Relaxed structures from a DFT study of an adlayer of EtCp on Ni-terminated δ-Ni2Si(100) (axes b < a < c)

They can include metastable forms and reference structures, such as a clean host or a free molecule. Learned potentials proposed many of the starting structures, and made any amorphous part.

A slab (C14H18Ni72Si36), relaxed in rev-vdW-DF2 with the first 48 atoms held:
140
Lattice="13.1821 0 0 -5.6624 11.904 0 0 0 27.5" pbc="T T F"
Ni -0.02 1.707 6
Ni 10.021 3.691 6
Ni 6.881 5.675 6
Ni 3.74 7.659 6
Ni 0.599 9.643 6
Ni -2.542 11.627 6
Ni 4.464 1.849 6.646
Ni 1.323 3.833 6.646
Ni -1.818 5.817 6.646
Ni 8.223 7.801 6.646
Ni 5.083 9.785 6.646
Ni 1.942 11.769 6.646
Si 8.826 1.8 6.872
Si 5.686 3.784 6.872
Si 2.545 5.768 6.872
Si -0.596 7.752 6.872
Si -3.737 9.736 6.872
Si 6.305 11.72 6.872
Si 2.235 1.8 7.232
Si -0.905 3.784 7.232
Si 9.136 5.768 7.232
Si 5.995 7.752 7.232
Si 2.854 9.736 7.232
Si -0.286 11.72 7.232
Ni 11.055 1.849 7.459
Ni 7.914 3.833 7.459
Ni 4.773 5.817 7.459
Ni 1.632 7.801 7.459
Ni -1.508 9.785 7.459
Ni -4.649 11.769 7.459
Ni 6.571 1.707 8.104
Ni 3.43 3.691 8.104
Ni 0.289 5.675 8.104
Ni -2.851 7.659 8.104
Ni 7.19 9.643 8.104
Ni 4.049 11.627 8.104
Ni 3.47 0.277 8.508
Ni 0.33 2.261 8.508
Ni 10.371 4.245 8.508
Ni 7.23 6.229 8.508
Ni 4.09 8.213 8.508
Ni 0.949 10.197 8.508
Ni 12.169 0.135 9.154
Ni 9.028 2.119 9.154
Ni 5.887 4.103 9.154
Ni 2.747 6.087 9.154
Ni -0.394 8.071 9.154
Ni -3.535 10.055 9.154
Si 1.522 4.142 9.256
Si -1.615 6.136 9.338
Si 8.418 8.115 9.253
Si 7.808 0.187 9.369
Si 4.68 2.163 9.36
Si 5.274 10.117 9.358
Si 1.185 0.153 9.784
Si 11.229 2.128 9.793
Si 8.093 4.109 9.791
Si 4.96 6.097 9.781
Si 1.805 8.092 9.78
Si -1.323 10.065 9.781
Ni 5.558 0.105 9.943
Ni 2.43 2.086 9.887
Ni -0.726 4.078 9.879
Ni 9.327 6.056 9.87
Ni 6.171 8.052 9.881
Ni 3.038 10.027 9.941
Ni 10.04 0.245 10.546
Ni 6.899 2.225 10.542
Ni 3.795 4.181 10.577
Ni 0.573 6.202 10.567
Ni -2.501 8.141 10.57
Ni 7.477 10.178 10.58
Ni 0.626 9.687 11.046
Ni 0.012 1.766 11.059
Ni 10.06 3.745 11.056
Ni 6.917 5.724 11.057
Ni 3.763 7.699 11.051
Ni -2.515 11.665 11.054
Ni 8.215 7.775 11.449
Ni 1.309 3.817 11.456
Ni 4.425 1.853 11.607
Ni -1.82 5.81 11.598
Ni 5.102 9.755 11.603
Ni 1.928 11.747 11.599
Si 2.523 5.731 11.939
Si -3.765 9.694 11.964
Si 2.221 1.813 12.197
Ni 11.05 1.815 12.239
Si -0.9 3.786 12.185
Ni 7.89 3.806 12.228
Ni 4.782 5.793 12.247
Si 9.135 5.764 12.165
Si 6.009 7.745 12.184
Ni 1.603 7.789 12.238
Ni -1.51 9.751 12.238
Ni -4.674 11.765 12.241
Si 8.784 1.724 12.323
Si 5.615 3.686 12.298
Si -0.663 7.648 12.254
Si 2.859 9.718 12.267
Si 6.251 11.609 12.315
Si -0.304 11.715 12.27
Ni 6.544 1.667 12.91
Ni 4.027 11.583 12.913
Ni 3.312 3.772 13.015
Ni 0.395 5.615 12.997
Ni -2.955 7.713 13.001
Ni 7.309 9.554 13.015
H 6.883 5.968 14.371
H 0.037 2.095 14.493
C 3 5.143 14.644
C 1.744 5.939 14.635
C -3.298 8.982 14.682
C -4.567 9.754 14.69
H 3.958 5.609 14.886
H 1.753 7.005 14.871
H -2.35 9.453 14.947
C 2.645 3.796 14.988
C 0.678 5.04 14.973
C 9.547 7.617 14.969
C 7.559 8.827 14.968
H -4.581 10.808 14.962
C 1.223 3.726 15.142
C 8.126 7.514 15.098
H 8.947 4.795 15.188
C 7.348 6.272 15.34
H -2.938 6.854 15.321
H 6.565 9.087 15.339
H 3.335 3.04 15.366
H -0.305 5.33 15.352
C 0.426 2.511 15.453
H 2.025 1.032 15.577
C 8.147 5.09 15.886
H -0.477 2.805 16.016
H 7.496 4.214 16.016
H 6.491 6.506 15.998
C 1.193 1.413 16.19
H 0.527 0.569 16.419
H 8.606 5.327 16.858
H 1.611 1.782 17.139

A slab (C28H36Ni72Si36), relaxed in rev-vdW-DF2 with the first 48 atoms held:
172
Lattice="13.1821 0 0 -5.6624 11.904 0 0 0 27.5" pbc="T T F"
Ni -0.02 1.707 6
Ni 10.021 3.691 6
Ni 6.881 5.675 6
Ni 3.74 7.659 6
Ni 0.599 9.643 6
Ni -2.542 11.627 6
Ni 4.464 1.849 6.646
Ni 1.323 3.833 6.646
Ni -1.818 5.817 6.646
Ni 8.223 7.801 6.646
Ni 5.083 9.785 6.646
Ni 1.942 11.769 6.646
Si 8.826 1.8 6.872
Si 5.686 3.784 6.872
Si 2.545 5.768 6.872
Si -0.596 7.752 6.872
Si -3.737 9.736 6.872
Si 6.305 11.72 6.872
Si 2.235 1.8 7.232
Si -0.905 3.784 7.232
Si 9.136 5.768 7.232
Si 5.995 7.752 7.232
Si 2.854 9.736 7.232
Si -0.286 11.72 7.232
Ni 11.055 1.849 7.459
Ni 7.914 3.833 7.459
Ni 4.773 5.817 7.459
Ni 1.632 7.801 7.459
Ni -1.508 9.785 7.459
Ni -4.649 11.769 7.459
Ni 6.571 1.707 8.104
Ni 3.43 3.691 8.104
Ni 0.289 5.675 8.104
Ni -2.851 7.659 8.104
Ni 7.19 9.643 8.104
Ni 4.049 11.627 8.104
Ni 3.47 0.277 8.508
Ni 0.33 2.261 8.508
Ni 10.371 4.245 8.508
Ni 7.23 6.229 8.508
Ni 4.09 8.213 8.508
Ni 0.949 10.197 8.508
Ni 12.169 0.135 9.154
Ni 9.028 2.119 9.154
Ni 5.887 4.103 9.154
Ni 2.747 6.087 9.154
Ni -0.394 8.071 9.154
Ni -3.535 10.055 9.154
Si 1.521 4.138 9.248
Si 5.281 10.09 9.248
Si 7.796 0.19 9.325
Si -1.627 6.142 9.326
Si 4.675 2.169 9.353
Si 8.435 8.121 9.353
Si 8.107 4.149 9.731
Si -1.315 10.101 9.731
Si 1.212 0.139 9.79
Si 11.226 2.147 9.778
Si 4.972 6.091 9.79
Si 1.804 8.098 9.778
Ni 5.574 0.135 9.948
Ni 2.427 2.08 9.883
Ni -0.731 4.077 9.871
Ni 9.334 6.087 9.948
Ni 6.187 8.032 9.883
Ni 3.029 10.028 9.871
Ni 10.023 0.225 10.537
Ni 0.601 6.176 10.537
Ni 6.929 2.314 10.639
Ni 3.771 4.176 10.562
Ni -2.493 8.266 10.639
Ni 7.531 10.128 10.562
Ni 0.002 1.743 11.063
Ni 9.975 3.74 11.063
Ni 6.949 5.646 11.086
Ni 3.762 7.695 11.063
Ni 0.553 9.692 11.063
Ni -2.473 11.598 11.086
Ni 1.301 3.795 11.443
Ni 5.061 9.747 11.443
Ni 4.449 1.845 11.605
Ni -1.817 5.79 11.564
Ni 8.209 7.797 11.604
Ni 1.943 11.742 11.563
Si 8.781 1.737 12.038
Si 2.509 5.708 11.956
Si -0.641 7.689 12.039
Si 6.269 11.66 11.956
Si 2.229 1.787 12.19
Ni 11.027 1.834 12.218
Si 5.643 3.711 12.193
Si -0.921 3.775 12.176
Ni 4.769 5.787 12.225
Si 5.989 7.739 12.19
Ni 1.604 7.786 12.218
Si -3.78 9.663 12.192
Si 2.838 9.727 12.176
Ni -4.653 11.739 12.225
Si 9.154 5.781 12.272
Si -0.268 11.732 12.272
Ni 7.935 3.836 12.589
Ni -1.488 9.788 12.589
Ni 0.365 5.612 12.946
Ni 4.124 11.564 12.946
Ni 6.582 1.696 13.049
Ni 3.304 3.753 12.994
Ni -2.84 7.649 13.049
Ni 7.065 9.705 12.995
H -0.027 2.019 14.604
C 2.912 5.05 14.614
C 1.695 5.909 14.579
H 3.732 7.97 14.602
C 6.672 11.002 14.615
C 5.455 11.861 14.579
H 3.722 0.414 14.719
C 7.802 2.237 14.724
C 8.102 3.671 14.658
H 7.476 6.365 14.717
C -1.62 8.191 14.723
C -1.321 9.625 14.657
H 11.172 1.023 14.794
H 8.579 1.478 14.777
H 9.122 4.04 14.807
H 1.749 6.975 14.793
H -0.843 7.433 14.778
H -0.301 9.996 14.807
C 0.582 5.081 14.945
H 3.879 5.467 14.901
C 4.342 11.033 14.944
H 7.638 11.418 14.902
C 2.469 3.727 14.958
C 6.229 9.678 14.958
C 1.054 3.749 15.143
C 4.813 9.701 15.142
C 6.467 2.087 15.19
C 6.948 4.355 15.215
C -2.955 8.041 15.19
C -2.476 10.309 15.213
H 3.097 2.913 15.325
H -0.381 5.437 15.315
H 6.856 8.864 15.325
H 3.379 11.389 15.315
H 2.087 0.239 15.35
H 5.848 6.187 15.37
C 0.21 2.59 15.532
C 5.977 3.41 15.504
C 6.885 5.826 15.479
C 3.968 8.541 15.53
C -3.446 9.364 15.503
C -2.541 11.781 15.474
H 6.028 1.157 15.551
H 11.414 3.516 15.571
H 9.789 7.111 15.552
H 1.99 9.467 15.567
H 4.99 3.63 15.909
H -4.433 9.584 15.908
H 0.805 1.9 16.156
C -1.087 2.976 16.248
H 4.563 7.852 16.155
C 2.671 8.928 16.245
H 11.567 2.087 16.619
H 2.142 8.039 16.617
C 3.621 0.233 16.885
C 7.402 6.18 16.884
H 8.433 5.82 17.025
H -1.012 11.78 17.039
H 3.612 1.321 17.053
H -0.881 3.626 17.113
H 7.398 7.268 17.053
H 2.876 9.579 17.109
H 6.779 5.709 17.658
H -2.673 11.665 17.653

A slab (C28H36Ni72Si36), relaxed in rev-vdW-DF2 with the first 48 atoms held:
172
Lattice="13.1821 0 0 -5.6624 11.904 0 0 0 27.5" pbc="T T F"
Ni -0.02 1.707 6
Ni 10.021 3.691 6
Ni 6.881 5.675 6
Ni 3.74 7.659 6
Ni 0.599 9.643 6
Ni -2.542 11.627 6
Ni 4.464 1.849 6.646
Ni 1.323 3.833 6.646
Ni -1.818 5.817 6.646
Ni 8.223 7.801 6.646
Ni 5.083 9.785 6.646
Ni 1.942 11.769 6.646
Si 8.826 1.8 6.872
Si 5.686 3.784 6.872
Si 2.545 5.768 6.872
Si -0.596 7.752 6.872
Si -3.737 9.736 6.872
Si 6.305 11.72 6.872
Si 2.235 1.8 7.232
Si -0.905 3.784 7.232
Si 9.136 5.768 7.232
Si 5.995 7.752 7.232
Si 2.854 9.736 7.232
Si -0.286 11.72 7.232
Ni 11.055 1.849 7.459
Ni 7.914 3.833 7.459
Ni 4.773 5.817 7.459
Ni 1.632 7.801 7.459
Ni -1.508 9.785 7.459
Ni -4.649 11.769 7.459
Ni 6.571 1.707 8.104
Ni 3.43 3.691 8.104
Ni 0.289 5.675 8.104
Ni -2.851 7.659 8.104
Ni 7.19 9.643 8.104
Ni 4.049 11.627 8.104
Ni 3.47 0.277 8.508
Ni 0.33 2.261 8.508
Ni 10.371 4.245 8.508
Ni 7.23 6.229 8.508
Ni 4.09 8.213 8.508
Ni 0.949 10.197 8.508
Ni 12.169 0.135 9.154
Ni 9.028 2.119 9.154
Ni 5.887 4.103 9.154
Ni 2.747 6.087 9.154
Ni -0.394 8.071 9.154
Ni -3.535 10.055 9.154
Si 1.516 4.137 9.241
Si 7.801 0.194 9.342
Si 4.675 2.163 9.335
Si -1.626 6.142 9.33
Si 8.437 8.119 9.342
Si 5.279 10.096 9.254
Si 8.112 4.147 9.72
Si -1.312 10.1 9.728
Si 1.211 0.137 9.79
Si 11.214 2.147 9.791
Si 4.971 6.099 9.781
Si 1.804 8.101 9.778
Ni 5.577 0.133 9.947
Ni 2.425 2.077 9.873
Ni -0.735 4.072 9.872
Ni 9.335 6.084 9.948
Ni 6.189 8.037 9.874
Ni 3.03 10.033 9.879
Ni 3.752 4.181 10.544
Ni 0.596 6.176 10.54
Ni 10.012 0.238 10.557
Ni 6.954 2.303 10.643
Ni -2.488 8.26 10.636
Ni 7.528 10.131 10.558
Ni 0 1.74 11.061
Ni 9.928 3.726 11.098
Ni 6.956 5.654 11.07
Ni 3.763 7.699 11.063
Ni 0.559 9.706 11.063
Ni -2.475 11.58 11.09
Ni 1.297 3.792 11.434
Ni 5.064 9.751 11.449
Ni 4.434 1.836 11.579
Ni -1.827 5.776 11.569
Ni 8.221 7.801 11.589
Ni 1.946 11.767 11.586
Si 2.508 5.714 11.955
Si -0.644 7.676 12.038
Si 6.267 11.656 11.967
Si 5.644 3.711 12.075
Si 2.229 1.786 12.179
Si 8.773 1.753 12.169
Ni 11.03 1.831 12.228
Si -0.923 3.769 12.179
Ni 4.773 5.786 12.205
Si 5.999 7.737 12.173
Ni 1.599 7.79 12.211
Si -3.764 9.666 12.187
Si 2.839 9.733 12.181
Ni -4.654 11.739 12.227
Si 9.14 5.78 12.275
Si -0.277 11.736 12.271
Ni -1.473 9.773 12.599
Ni 7.883 3.87 12.662
Ni 3.314 3.754 12.965
Ni 0.378 5.597 12.95
Ni 7.096 9.687 12.983
Ni 4.135 11.559 12.975
Ni 6.568 1.703 13.055
Ni -2.848 7.647 13.052
H -0.069 2.036 14.526
H 6.133 5.684 14.508
H 3.726 7.941 14.507
C 2.947 5.054 14.609
C 1.69 5.856 14.596
C 6.727 10.95 14.627
C 5.487 11.774 14.611
C 7.41 3.956 14.697
C -1.657 8.085 14.742
C -1.259 9.496 14.656
H 2.584 0.331 14.825
H 11.18 0.932 14.844
C 6.45 2.836 14.813
H 1.695 6.916 14.843
H -0.937 7.272 14.8
H -0.211 9.799 14.765
C 2.574 3.707 14.942
C 0.619 4.963 14.934
H 3.897 5.511 14.891
H 7.813 6.064 14.853
C 6.325 9.607 14.949
C 4.397 10.903 14.943
H 7.685 11.39 14.908
H 5.382 2.996 14.961
H 4.316 0.24 15.091
C 8.687 3.396 15.103
C 1.158 3.651 15.114
C 7.004 5.356 15.106
C 4.908 9.582 15.116
C 7.161 1.676 15.224
H 9.613 3.97 15.153
C -2.986 8.042 15.242
C -2.341 10.265 15.238
H 3.243 2.93 15.32
H -0.36 5.263 15.313
H 6.977 8.805 15.302
H 3.414 11.217 15.296
C 8.535 2.056 15.426
C 0.375 2.439 15.466
C 4.097 8.387 15.46
C -2.309 11.746 15.457
H 6.71 0.744 15.566
H 9.686 7.145 15.596
C -3.374 9.392 15.558
H 9.326 1.393 15.761
H 1.059 1.659 15.833
H 4.749 7.621 15.911
H 2.15 9.301 15.863
H -4.333 9.68 15.984
H -1.514 3.358 16.085
C 2.908 8.691 16.379
C -0.737 2.693 16.491
C 6.683 5.441 16.606
H 2.422 7.764 16.714
H 11.961 1.751 16.784
C 3.151 0.227 16.928
H 5.817 4.812 16.866
H 6.453 6.476 16.904
H 3.203 1.318 17.07
H 7.537 5.097 17.209
H 3.235 9.242 17.274
H -3.489 11.789 17.3
H -0.331 3.162 17.4
H -1.739 11.67 17.56

A slab (C28H36Ni72Si36), relaxed in rev-vdW-DF2 with the first 48 atoms held:
172
Lattice="13.1821 0 0 -5.6624 11.904 0 0 0 27.5" pbc="T T F"
Ni -0.02 1.707 6
Ni 10.021 3.691 6
Ni 6.881 5.675 6
Ni 3.74 7.659 6
Ni 0.599 9.643 6
Ni -2.542 11.627 6
Ni 4.464 1.849 6.646
Ni 1.323 3.833 6.646
Ni -1.818 5.817 6.646
Ni 8.223 7.801 6.646
Ni 5.083 9.785 6.646
Ni 1.942 11.769 6.646
Si 8.826 1.8 6.872
Si 5.686 3.784 6.872
Si 2.545 5.768 6.872
Si -0.596 7.752 6.872
Si -3.737 9.736 6.872
Si 6.305 11.72 6.872
Si 2.235 1.8 7.232
Si -0.905 3.784 7.232
Si 9.136 5.768 7.232
Si 5.995 7.752 7.232
Si 2.854 9.736 7.232
Si -0.286 11.72 7.232
Ni 11.055 1.849 7.459
Ni 7.914 3.833 7.459
Ni 4.773 5.817 7.459
Ni 1.632 7.801 7.459
Ni -1.508 9.785 7.459
Ni -4.649 11.769 7.459
Ni 6.571 1.707 8.104
Ni 3.43 3.691 8.104
Ni 0.289 5.675 8.104
Ni -2.851 7.659 8.104
Ni 7.19 9.643 8.104
Ni 4.049 11.627 8.104
Ni 3.47 0.277 8.508
Ni 0.33 2.261 8.508
Ni 10.371 4.245 8.508
Ni 7.23 6.229 8.508
Ni 4.09 8.213 8.508
Ni 0.949 10.197 8.508
Ni 12.169 0.135 9.154
Ni 9.028 2.119 9.154
Ni 5.887 4.103 9.154
Ni 2.747 6.087 9.154
Ni -0.394 8.071 9.154
Ni -3.535 10.055 9.154
Si 1.514 4.143 9.247
Si 5.274 10.095 9.247
Si 7.802 0.194 9.347
Si 4.677 2.162 9.328
Si -1.62 6.146 9.347
Si 8.436 8.114 9.328
Si 8.114 4.146 9.722
Si -1.308 10.098 9.722
Si 1.209 0.146 9.781
Si 11.216 2.149 9.79
Si 4.969 6.098 9.781
Si 1.793 8.101 9.79
Ni 5.579 0.13 9.948
Ni 2.426 2.083 9.867
Ni -0.735 4.078 9.881
Ni 9.339 6.082 9.948
Ni 6.186 8.036 9.867
Ni 3.025 10.03 9.881
Ni 3.749 4.184 10.542
Ni 7.509 10.136 10.542
Ni 10.008 0.239 10.56
Ni 6.959 2.297 10.641
Ni 0.586 6.191 10.56
Ni -2.464 8.249 10.641
Ni 0.002 1.744 11.062
Ni 9.944 3.74 11.093
Ni 6.95 5.648 11.068
Ni 3.762 7.697 11.062
Ni 0.522 9.692 11.093
Ni -2.472 11.6 11.068
Ni 1.298 3.798 11.442
Ni 5.058 9.75 11.442
Ni 4.444 1.84 11.568
Ni -1.819 5.802 11.594
Ni 8.204 7.792 11.568
Ni 1.941 11.754 11.594
Si 2.506 5.71 11.964
Si 6.266 11.662 11.964
Si 5.654 3.716 12.066
Si -3.769 9.668 12.067
Si 8.775 1.741 12.171
Si 2.236 1.784 12.168
Ni 11.027 1.836 12.225
Si -0.922 3.776 12.185
Ni 4.77 5.786 12.209
Si -0.647 7.693 12.171
Si 5.996 7.736 12.168
Ni 1.605 7.788 12.225
Si 2.838 9.728 12.185
Ni -4.652 11.738 12.209
Si 9.14 5.788 12.273
Si -0.283 11.74 12.273
Ni 7.899 3.865 12.645
Ni -1.524 9.817 12.645
Ni 3.338 3.737 12.957
Ni 0.39 5.594 12.982
Ni 7.098 9.689 12.957
Ni 4.149 11.546 12.982
Ni 6.569 1.709 13.052
Ni -2.853 7.661 13.052
H -0.027 1.979 14.508
H 6.351 5.761 14.514
H 3.733 7.931 14.508
H -3.072 11.713 14.514
C 3.006 4.996 14.621
C 1.742 5.784 14.622
C 6.765 10.948 14.621
C 5.502 11.737 14.621
C 7.514 3.95 14.696
C -1.908 9.902 14.696
C 6.489 2.887 14.792
C -2.933 8.839 14.792
H 4.282 0.073 14.925
H 11.164 0.892 14.874
H 5.431 3.114 14.924
C 2.648 3.642 14.94
C 0.679 4.875 14.94
H 3.954 5.459 14.896
H 8.042 6.024 14.926
H 1.743 6.843 14.874
H -3.991 9.065 14.925
C 6.408 9.594 14.94
C 4.439 10.827 14.94
H 7.714 11.412 14.896
C 8.749 3.311 15.123
C 1.232 3.568 15.104
C 7.18 5.364 15.13
C -0.673 9.263 15.123
C 4.992 9.52 15.104
C -2.242 11.316 15.13
C 7.121 1.684 15.206
H 9.71 3.825 15.178
C -2.301 7.636 15.206
H 0.288 9.778 15.178
H 3.323 2.864 15.308
H -0.314 5.154 15.297
H 7.083 8.816 15.308
H 3.446 11.105 15.297
C 8.514 1.984 15.433
C 0.468 2.34 15.44
C -0.908 7.936 15.433
C 4.228 8.292 15.439
H 6.608 0.787 15.555
H -2.813 6.739 15.555
H 1.172 1.546 15.735
H 4.932 7.498 15.735
H 9.258 1.272 15.779
H -0.164 7.225 15.779
H -1.383 3.232 16.199
H 2.377 9.184 16.198
C -0.589 2.547 16.533
C 3.171 8.499 16.532
C 6.814 5.434 16.62
C -2.608 11.386 16.62
H 12.12 1.593 16.805
H 5.901 4.858 16.836
H 2.698 7.545 16.805
H -3.521 10.81 16.837
H 2.882 0.523 16.937
H 6.642 6.474 16.937
H 7.623 5.02 17.241
H -1.799 10.973 17.241
H -0.135 2.972 17.44
H 3.624 8.924 17.44

A slab (C28H36Ni72Si36), relaxed in rev-vdW-DF2 with the first 48 atoms held:
172
Lattice="13.1821 0 0 -5.6624 11.904 0 0 0 27.5" pbc="T T F"
Ni -0.02 1.707 6
Ni 10.021 3.691 6
Ni 6.881 5.675 6
Ni 3.74 7.659 6
Ni 0.599 9.643 6
Ni -2.542 11.627 6
Ni 4.464 1.849 6.646
Ni 1.323 3.833 6.646
Ni -1.818 5.817 6.646
Ni 8.223 7.801 6.646
Ni 5.083 9.785 6.646
Ni 1.942 11.769 6.646
Si 8.826 1.8 6.872
Si 5.686 3.784 6.872
Si 2.545 5.768 6.872
Si -0.596 7.752 6.872
Si -3.737 9.736 6.872
Si 6.305 11.72 6.872
Si 2.235 1.8 7.232
Si -0.905 3.784 7.232
Si 9.136 5.768 7.232
Si 5.995 7.752 7.232
Si 2.854 9.736 7.232
Si -0.286 11.72 7.232
Ni 11.055 1.849 7.459
Ni 7.914 3.833 7.459
Ni 4.773 5.817 7.459
Ni 1.632 7.801 7.459
Ni -1.508 9.785 7.459
Ni -4.649 11.769 7.459
Ni 6.571 1.707 8.104
Ni 3.43 3.691 8.104
Ni 0.289 5.675 8.104
Ni -2.851 7.659 8.104
Ni 7.19 9.643 8.104
Ni 4.049 11.627 8.104
Ni 3.47 0.277 8.508
Ni 0.33 2.261 8.508
Ni 10.371 4.245 8.508
Ni 7.23 6.229 8.508
Ni 4.09 8.213 8.508
Ni 0.949 10.197 8.508
Ni 12.169 0.135 9.154
Ni 9.028 2.119 9.154
Ni 5.887 4.103 9.154
Ni 2.747 6.087 9.154
Ni -0.394 8.071 9.154
Ni -3.535 10.055 9.154
Si 1.52 4.138 9.248
Si 5.282 10.09 9.244
Si 7.795 0.191 9.323
Si -1.627 6.143 9.328
Si 4.675 2.17 9.351
Si 8.436 8.121 9.354
Si 8.108 4.149 9.729
Si -1.316 10.101 9.73
Si 1.212 0.139 9.789
Si 11.226 2.147 9.778
Si 4.973 6.09 9.79
Si 1.803 8.097 9.778
Ni 5.573 0.135 9.945
Ni 2.427 2.081 9.881
Ni -0.731 4.076 9.872
Ni 6.188 8.031 9.88
Ni 3.03 10.029 9.863
Ni 9.334 6.086 9.95
Ni 10.023 0.224 10.54
Ni 0.6 6.174 10.541
Ni 6.929 2.314 10.64
Ni 3.77 4.177 10.563
Ni -2.494 8.266 10.639
Ni 7.53 10.127 10.566
Ni 0.003 1.744 11.063
Ni 9.973 3.741 11.065
Ni 6.952 5.641 11.089
Ni 3.762 7.695 11.064
Ni 0.551 9.693 11.062
Ni -2.473 11.599 11.085
Ni 1.301 3.798 11.444
Ni 5.061 9.748 11.437
Ni 4.449 1.846 11.602
Ni -1.817 5.789 11.566
Ni 8.21 7.795 11.606
Ni 1.943 11.742 11.56
Si 8.781 1.735 12.038
Si 2.511 5.71 11.965
Si -0.642 7.688 12.041
Si 6.271 11.663 11.959
Si 2.229 1.788 12.185
Ni 11.027 1.836 12.217
Si 5.643 3.71 12.196
Si -0.919 3.777 12.178
Ni 4.771 5.786 12.226
Si 5.99 7.737 12.183
Ni 1.601 7.785 12.212
Si -3.783 9.662 12.193
Si 2.836 9.724 12.161
Ni -4.653 11.74 12.224
Si 9.153 5.777 12.277
Si -0.27 11.731 12.267
Ni 7.935 3.829 12.598
Ni -1.491 9.788 12.586
Ni 4.128 11.561 12.945
Ni 6.578 1.69 13.049
Ni 3.303 3.752 12.996
Ni 0.37 5.613 12.956
Ni -2.84 7.646 13.05
Ni 7.057 9.709 13
H -0.078 2.016 14.58
C 2.905 5.021 14.633
C 1.694 5.888 14.608
C 5.411 11.819 14.629
C 7.781 2.199 14.732
C 8.095 3.63 14.665
H 7.461 6.338 14.725
H 4.174 7.636 14.693
C -1.614 8.188 14.724
C -1.321 9.623 14.655
C 6.634 10.971 14.662
H 3.806 0.395 14.77
H 8.55 1.431 14.785
H 9.12 3.988 14.815
H 1.754 6.951 14.842
H -0.834 7.432 14.78
H -0.303 10 14.802
H 11.111 0.977 14.862
H 3.875 5.422 14.926
C 6.202 9.631 14.945
C 4.3 10.966 14.928
C 2.455 3.695 14.956
C 0.575 5.06 14.954
H 7.597 11.388 14.96
H 2.095 0.247 15.147
C 1.038 3.722 15.136
C 4.778 9.631 15.075
C 6.445 2.062 15.198
C 6.95 4.324 15.23
C -2.949 8.033 15.189
H 2.87 8.728 15.185
C -2.482 10.304 15.202
H 3.079 2.875 15.312
H -0.387 5.417 15.326
H 6.833 8.812 15.295
H 3.311 11.281 15.273
C 3.921 8.46 15.391
C -2.568 11.78 15.436
C 0.186 2.565 15.514
C 5.969 3.389 15.518
C 6.911 5.793 15.513
H 5.871 6.158 15.473
C -3.448 9.353 15.495
H 5.996 1.136 15.557
H 11.4 3.512 15.605
H 9.8 7.101 15.551
H 4.987 3.618 15.928
H -4.439 9.567 15.891
H 0.781 1.856 16.114
C -1.092 2.957 16.262
H 11.559 2.07 16.633
C 4.053 7.977 16.845
C 3.379 0.25 16.9
C 7.514 6.12 16.889
H 8.542 5.733 16.97
H 3.426 7.088 17.016
H 3.335 1.339 17.054
H -0.861 3.594 17.129
H 7.548 7.206 17.07
H 5.092 7.716 17.088
H -1.283 11.81 17.204
H 3.732 8.764 17.544
H -3.014 11.682 17.574
H 6.924 5.654 17.693
